Relaxed structures: P-3m1 MgBe2N2(0001) on F-43m GaAs(111)B

7 cells of MgBe2N2(0001) on 4 of GaAs(111)B, with [41-50] along [10-1]; the film is strained by +2.8% and +2.8% in the plane and −0.7% along its normal. The learned potential PET-MAD placed the film on the substrate, for up to three pairs of terminations. DFT then relaxed up to 6 Å on each side of the interface, with the rest of the substrate held and the rest of the film rigid, and the same atoms of each slab alone.

The interface (28 As, 56 Be, 28 Ga, 28 Mg and 56 N atoms), relaxed in r2SCAN+rVV10:
196
Lattice="7.9899 0 0 -3.9949 6.9194 0 0 0 56" pbc="T T F"
Ga 3.992 2.481 7.405
Ga -2.154 5.673 7.405
Ga 2.153 5.671 7.401
As -0.003 0.291 7.489
As -1.746 3.308 7.487
As 1.741 3.31 7.486
As 0 6.915 7.548
Ga 0.002 0.004 9.97
Ga -1.991 3.454 9.97
Ga 1.993 3.455 9.967
Ga 0.003 6.918 10.044
As 1.993 1.155 10.834
As 6.001 1.155 10.835
As 0.002 4.604 10.834
As 3.996 4.611 10.824
Ga 1.998 1.153 13.271
Ga 5.992 1.153 13.271
Ga 0 4.613 13.271
Ga 3.995 4.613 13.271
As 0 2.307 14.086
As 3.995 2.307 14.086
As -1.998 5.766 14.086
As 1.998 5.766 14.086
Ga 0 2.307 16.533
Ga 3.995 2.307 16.533
Ga -1.998 5.766 16.533
Ga 1.998 5.766 16.533
As 0 0 17.348
As 3.995 0 17.348
As -1.997 3.46 17.348
As 1.997 3.46 17.348
Ga 0 0 19.795
Ga 3.995 0 19.795
Ga -1.997 3.46 19.795
Ga 1.997 3.46 19.795
As 1.998 1.153 20.61
As 5.992 1.153 20.61
As 0 4.613 20.61
As 3.995 4.613 20.61
Ga 1.998 1.153 23.057
Ga 5.992 1.153 23.057
Ga 0 4.613 23.057
Ga 3.995 4.613 23.057
As 3.998 2.301 23.825
As -1.993 5.779 23.789
As 1.99 5.759 23.819
As 0.002 2.319 24.036
Ga 4.041 2.19 26.238
Ga 1.904 5.807 26.234
Ga -1.883 5.902 26.184
Ga -0.003 2.38 26.616
As 5.863 3.634 27.137
As 3.973 6.847 27.101
As 2.201 3.498 27.249
As 0.025 6.917 27.313
Ga 4.068 4.778 28.495
Be 2.559 3.21 29.852
Be 0.629 5.594 30.05
Be 3.515 6.741 30.041
Be 2.383 0.585 30.084
Be 5.219 1.576 30.074
Be 0.041 2.592 30.147
Be -2.015 4.549 30.106
N 3.467 1.897 30.431
N 4.183 5.001 30.387
N 0.669 0.993 30.488
N -1.634 2.902 30.509
N 1.159 3.891 30.475
N -1.03 5.879 30.503
N 1.812 6.891 30.459
Mg 4.607 3.251 31.807
Mg 2.378 5.202 31.791
Mg 4.084 0.273 31.896
Mg 6.912 1.282 31.928
Mg 1.779 2.247 31.94
Mg -0.469 4.24 31.936
Mg -2.754 6.239 31.883
N 2.367 0.614 33.287
N 5.211 1.599 33.28
N 0.081 2.59 33.295
N 2.939 3.583 33.26
N -2.208 4.571 33.276
N 0.656 5.554 33.284
N 3.509 6.539 33.271
Be 4.077 4.897 33.748
Be 0.649 0.938 33.77
Be 3.52 1.932 33.758
Be -1.649 2.925 33.758
Be 1.232 3.921 33.762
Be -1.064 5.889 33.765
Be 1.795 6.854 33.755
Be 2.365 0.614 35.025
Be 5.218 1.602 35.025
Be 0.082 2.591 35.025
Be 2.936 3.579 35.025
Be -2.201 4.567 35.025
Be 0.653 5.556 35.025
Be 3.506 6.544 35.025
N 0.652 0.943 35.509
N 3.506 1.931 35.509
N -1.631 2.92 35.509
N 1.223 3.908 35.509
N 4.076 4.897 35.509
N -1.06 5.885 35.509
N 1.793 6.874 35.509
Mg 4.076 0.284 36.898
Mg 6.93 1.272 36.898
Mg 1.794 2.261 36.898
Mg 4.647 3.249 36.898
Mg -0.489 4.238 36.898
Mg 2.364 5.226 36.898
Mg -2.772 6.215 36.898
N 2.365 0.614 38.287
N 5.219 1.603 38.287
N 0.082 2.591 38.287
N 2.936 3.58 38.287
N -2.2 4.568 38.287
N 0.653 5.557 38.287
N 3.507 6.545 38.287
Be 0.652 0.943 38.771
Be 3.506 1.932 38.771
Be -1.63 2.92 38.771
Be 1.223 3.909 38.771
Be 4.077 4.897 38.771
Be -1.06 5.886 38.771
Be 1.794 6.874 38.771
Be 2.365 0.614 40.042
Be 5.218 1.602 40.042
Be 0.082 2.591 40.042
Be 2.936 3.579 40.042
Be -2.201 4.567 40.042
Be 0.653 5.556 40.042
Be 3.506 6.544 40.042
N 0.652 0.943 40.526
N 3.506 1.931 40.526
N -1.631 2.92 40.526
N 1.223 3.908 40.526
N 4.076 4.897 40.526
N -1.06 5.885 40.526
N 1.793 6.874 40.526
Mg 4.076 0.284 41.915
Mg 6.93 1.272 41.915
Mg 1.794 2.261 41.915
Mg 4.647 3.249 41.915
Mg -0.489 4.238 41.915
Mg 2.364 5.226 41.915
Mg -2.772 6.215 41.915
N 2.365 0.614 43.303
N 5.219 1.603 43.303
N 0.082 2.591 43.303
N 2.936 3.58 43.303
N -2.2 4.568 43.303
N 0.653 5.557 43.303
N 3.507 6.545 43.303
Be 0.652 0.943 43.788
Be 3.506 1.932 43.788
Be -1.63 2.92 43.788
Be 1.223 3.909 43.788
Be 4.077 4.897 43.788
Be -1.06 5.886 43.788
Be 1.794 6.874 43.788
Be 2.364 0.613 45.051
Be 5.217 1.601 45.051
Be 0.081 2.59 45.051
Be 2.935 3.578 45.051
Be -2.202 4.567 45.051
Be 0.652 5.555 45.051
Be 3.505 6.544 45.051
N 0.652 0.942 45.526
N 3.506 1.931 45.526
N -1.631 2.919 45.526
N 1.223 3.908 45.526
N 4.077 4.896 45.526
N -1.06 5.885 45.526
N 1.794 6.873 45.526
Mg 4.077 0.284 46.92
Mg 6.931 1.272 46.92
Mg 1.794 2.261 46.92
Mg 4.648 3.249 46.92
Mg -0.488 4.238 46.92
Mg 2.365 5.226 46.92
Mg -2.771 6.215 46.92
N 2.366 0.611 48.362
N 5.219 1.6 48.362
N 0.083 2.588 48.362
N 2.936 3.577 48.362
N -2.2 4.565 48.362
N 0.653 5.554 48.362
N 3.507 6.542 48.362
Be 0.652 0.941 48.701
Be 3.506 1.93 48.701
Be -1.63 2.918 48.701
Be 1.223 3.907 48.701
Be 4.077 4.895 48.701
Be -1.06 5.884 48.701
Be 1.794 6.872 48.701

The strained slab of P-3m1 MgBe2N2(0001) alone (56 Be, 28 Mg and 56 N atoms), relaxed in r2SCAN+rVV10:
140
Lattice="7.9899 0 0 -3.9949 6.9194 0 0 0 32" pbc="T T F"
Be 2.395 0.633 6.697
Be 5.249 1.621 6.697
Be 0.112 2.609 6.697
Be 2.966 3.598 6.697
Be -2.17 4.586 6.697
Be 0.683 5.575 6.696
Be 3.536 6.563 6.697
N 0.683 0.961 7.034
N 3.537 1.95 7.034
N -1.6 2.938 7.034
N 1.253 3.927 7.034
N 4.107 4.916 7.034
N -1.029 5.904 7.034
N 1.824 6.893 7.034
Mg 4.108 0.303 8.479
Mg 6.961 1.291 8.479
Mg 1.825 2.28 8.479
Mg 4.678 3.268 8.479
Mg -0.458 4.257 8.478
Mg 2.396 5.245 8.479
Mg -2.741 6.234 8.479
N 2.395 0.633 9.872
N 5.249 1.621 9.872
N 0.113 2.61 9.872
N 2.966 3.598 9.872
N -2.17 4.586 9.872
N 0.683 5.575 9.872
N 3.537 6.563 9.872
Be 0.683 0.962 10.355
Be 3.537 1.95 10.355
Be -1.6 2.939 10.355
Be 1.254 3.927 10.355
Be 4.108 4.916 10.355
Be -1.029 5.905 10.355
Be 1.825 6.893 10.355
Be 2.396 0.633 11.62
Be 5.249 1.621 11.62
Be 0.113 2.61 11.62
Be 2.966 3.598 11.62
Be -2.17 4.587 11.62
Be 0.684 5.575 11.62
Be 3.537 6.564 11.62
N 0.683 0.962 12.104
N 3.536 1.95 12.104
N -1.6 2.939 12.104
N 1.254 3.927 12.104
N 4.107 4.916 12.104
N -1.029 5.904 12.104
N 1.824 6.893 12.104
Mg 4.107 0.303 13.493
Mg 6.961 1.291 13.493
Mg 1.825 2.28 13.493
Mg 4.678 3.268 13.493
Mg -0.458 4.257 13.493
Mg 2.395 5.245 13.493
Mg -2.741 6.234 13.493
N 2.396 0.633 14.881
N 5.25 1.622 14.881
N 0.113 2.61 14.881
N 2.967 3.599 14.881
N -2.17 4.587 14.881
N 0.684 5.576 14.881
N 3.538 6.564 14.881
Be 0.683 0.963 15.366
Be 3.537 1.951 15.366
Be -1.6 2.939 15.366
Be 1.254 3.928 15.366
Be 4.107 4.917 15.366
Be -1.029 5.905 15.366
Be 1.825 6.894 15.366
Be 2.396 0.633 16.636
Be 5.249 1.621 16.636
Be 0.113 2.61 16.636
Be 2.966 3.598 16.636
Be -2.17 4.587 16.636
Be 0.684 5.575 16.636
Be 3.537 6.564 16.636
N 0.683 0.962 17.12
N 3.536 1.95 17.12
N -1.6 2.939 17.12
N 1.254 3.927 17.12
N 4.107 4.916 17.12
N -1.029 5.904 17.12
N 1.824 6.893 17.12
Mg 4.107 0.303 18.509
Mg 6.961 1.291 18.509
Mg 1.825 2.28 18.509
Mg 4.678 3.268 18.509
Mg -0.458 4.257 18.509
Mg 2.395 5.245 18.509
Mg -2.741 6.234 18.509
N 2.396 0.633 19.898
N 5.25 1.622 19.898
N 0.113 2.61 19.898
N 2.967 3.599 19.898
N -2.17 4.587 19.898
N 0.684 5.576 19.898
N 3.538 6.564 19.898
Be 0.683 0.963 20.382
Be 3.537 1.951 20.382
Be -1.6 2.939 20.382
Be 1.254 3.928 20.382
Be 4.107 4.917 20.382
Be -1.029 5.905 20.382
Be 1.825 6.894 20.382
Be 2.395 0.632 21.645
Be 5.248 1.621 21.645
Be 0.112 2.609 21.645
Be 2.965 3.598 21.645
Be -2.171 4.586 21.645
Be 0.683 5.574 21.645
Be 3.536 6.563 21.645
N 0.683 0.961 22.12
N 3.537 1.95 22.12
N -1.6 2.938 22.12
N 1.254 3.927 22.12
N 4.108 4.915 22.12
N -1.029 5.904 22.12
N 1.825 6.892 22.12
Mg 4.108 0.303 23.515
Mg 6.962 1.292 23.515
Mg 1.825 2.28 23.515
Mg 4.679 3.269 23.515
Mg -0.457 4.257 23.515
Mg 2.396 5.246 23.515
Mg -2.74 6.234 23.515
N 2.396 0.63 24.956
N 5.25 1.619 24.956
N 0.114 2.607 24.956
N 2.967 3.596 24.956
N -2.169 4.584 24.956
N 0.684 5.573 24.956
N 3.538 6.561 24.956
Be 0.683 0.96 25.295
Be 3.537 1.949 25.295
Be -1.6 2.937 25.295
Be 1.254 3.926 25.295
Be 4.108 4.914 25.295
Be -1.029 5.903 25.295
Be 1.825 6.891 25.295

The interface (28 As, 56 Be, 28 Ga, 28 Mg and 56 N atoms), relaxed in r2SCAN+rVV10:
196
Lattice="7.9899 0 0 -3.9949 6.9194 0 0 0 57.6" pbc="T T F"
As -2.003 5.761 7.035
Ga -2.003 3.704 8.594
Ga -3.782 6.794 8.602
Ga -0.223 6.79 8.604
As 5.984 1.148 9.122
Ga 1.994 3.463 9.477
As 1.994 1.129 9.742
As -0.03 4.619 9.742
As 4.017 4.624 9.745
Ga 5.992 1.155 11.839
Ga 1.997 1.166 12.163
Ga 0.011 4.606 12.163
Ga 3.985 4.607 12.167
As 0 2.307 12.898
As 3.995 2.307 12.898
As -1.998 5.766 12.898
As 1.998 5.766 12.898
Ga 0 2.307 15.344
Ga 3.995 2.307 15.344
Ga -1.998 5.766 15.344
Ga 1.998 5.766 15.344
As 0 0 16.159
As 3.995 0 16.159
As -1.997 3.46 16.159
As 1.997 3.46 16.159
Ga 0 0 18.606
Ga 3.995 0 18.606
Ga -1.997 3.46 18.606
Ga 1.997 3.46 18.606
As 1.998 1.153 19.421
As 5.992 1.153 19.421
As 0 4.613 19.421
As 3.995 4.613 19.421
Ga 1.998 1.153 21.868
Ga 5.992 1.153 21.868
Ga 0 4.613 21.868
Ga 3.995 4.613 21.868
As 0 2.307 22.683
As 3.995 2.307 22.683
As -1.998 5.766 22.683
As 1.998 5.766 22.683
Ga -0.021 2.282 25.124
Ga 3.986 2.314 25.135
Ga -2.02 5.793 25.124
Ga 2.018 5.775 25.123
As 7.983 0.002 25.945
As -1.982 3.493 25.928
As 1.948 3.471 25.923
As 0.008 6.891 25.926
Ga 4.02 0.546 28.287
Ga 2.444 3.158 28.279
Ga 5.491 3.228 28.288
Ga 7.98 0.003 28.38
As 1.968 1.089 29.398
As 6.057 1.181 29.399
As 3.918 4.668 29.403
Be 2.827 1.004 31.969
Be 5.704 1.973 31.97
Be 0.576 2.978 32.034
Be 3.426 3.979 31.967
Be -1.727 4.941 32.034
Be 1.124 5.955 32.034
Be 7.98 0.012 32.062
N -0.009 4.625 32.333
N 4.539 0.661 32.386
N -0.555 1.656 32.389
N 2.274 2.667 32.385
N 5.143 3.626 32.386
N 2.834 5.637 32.388
N -2.308 6.581 32.385
Mg 6.258 0.35 33.815
Mg 1.144 1.334 33.814
Mg 3.985 2.318 33.776
Mg -1.159 3.291 33.803
Mg 1.72 4.296 33.802
Mg 4.552 5.27 33.813
Mg -0.59 6.286 33.802
N 7.98 0.011 35.208
N 2.842 1 35.205
N 5.697 1.987 35.206
N 0.561 2.979 35.204
N 3.415 3.966 35.206
N -1.721 4.953 35.203
N 1.129 5.942 35.204
Be 4.551 0.672 35.681
Be -0.58 1.658 35.684
Be 2.275 2.649 35.681
Be 5.124 3.631 35.681
Be -0.011 4.624 35.678
Be 2.842 5.614 35.684
Be -2.296 6.6 35.684
Be 7.98 0.011 36.95
Be 2.843 1 36.95
Be 5.697 1.988 36.95
Be 0.56 2.977 36.95
Be 3.414 3.965 36.95
Be -1.722 4.954 36.95
Be 1.131 5.942 36.95
N 4.555 0.67 37.434
N -0.582 1.659 37.434
N 2.272 2.647 37.434
N 5.125 3.636 37.434
N -0.011 4.625 37.434
N 2.843 5.613 37.434
N -2.294 6.602 37.434
Mg 6.267 0.341 38.824
Mg 1.131 1.329 38.824
Mg 3.984 2.318 38.824
Mg -1.152 3.306 38.824
Mg 1.701 4.295 38.824
Mg 4.555 5.283 38.824
Mg -0.581 6.272 38.824
N 7.98 0.011 40.212
N 2.844 1 40.212
N 5.698 1.988 40.212
N 0.561 2.977 40.212
N 3.415 3.965 40.212
N -1.722 4.954 40.212
N 1.132 5.942 40.212
Be 4.556 0.671 40.696
Be -0.581 1.659 40.696
Be 2.273 2.648 40.696
Be 5.126 3.636 40.696
Be -0.01 4.625 40.696
Be 2.843 5.613 40.696
Be -2.293 6.602 40.696
Be 7.98 0.011 41.967
Be 2.843 1 41.967
Be 5.697 1.988 41.967
Be 0.56 2.977 41.967
Be 3.414 3.965 41.967
Be -1.722 4.954 41.967
Be 1.131 5.942 41.967
N 4.555 0.67 42.451
N -0.582 1.659 42.451
N 2.272 2.647 42.451
N 5.125 3.636 42.451
N -0.011 4.625 42.451
N 2.843 5.613 42.451
N -2.294 6.602 42.451
Mg 6.267 0.341 43.84
Mg 1.131 1.329 43.84
Mg 3.984 2.318 43.84
Mg -1.152 3.306 43.84
Mg 1.701 4.295 43.84
Mg 4.555 5.283 43.84
Mg -0.581 6.272 43.84
N 7.98 0.011 45.228
N 2.844 1 45.228
N 5.698 1.988 45.228
N 0.561 2.977 45.228
N 3.415 3.965 45.228
N -1.722 4.954 45.228
N 1.132 5.942 45.228
Be 4.556 0.671 45.713
Be -0.581 1.659 45.713
Be 2.273 2.648 45.713
Be 5.126 3.636 45.713
Be -0.01 4.625 45.713
Be 2.843 5.613 45.713
Be -2.293 6.602 45.713
Be 7.979 0.012 46.976
Be 2.842 1 46.976
Be 5.696 1.989 46.976
Be 0.559 2.977 46.976
Be 3.413 3.966 46.976
Be -1.723 4.954 46.976
Be 1.13 5.942 46.976
N 4.554 0.67 47.451
N -0.582 1.658 47.451
N 2.272 2.647 47.451
N 5.125 3.635 47.451
N -0.011 4.624 47.451
N 2.842 5.612 47.451
N -2.294 6.601 47.451
Mg 6.268 0.34 48.846
Mg 1.131 1.329 48.846
Mg 3.985 2.317 48.846
Mg -1.152 3.306 48.846
Mg 1.702 4.294 48.846
Mg 4.556 5.283 48.846
Mg -0.581 6.271 48.846
N 7.978 0.009 50.287
N 2.842 0.998 50.287
N 5.695 1.986 50.287
N 0.559 2.975 50.287
N 3.412 3.963 50.287
N -1.724 4.952 50.287
N 1.13 5.94 50.287
Be 4.554 0.669 50.626
Be -0.583 1.658 50.626
Be 2.271 2.646 50.626
Be 5.124 3.635 50.626
Be -0.012 4.623 50.626
Be 2.842 5.612 50.626
Be -2.295 6.6 50.626
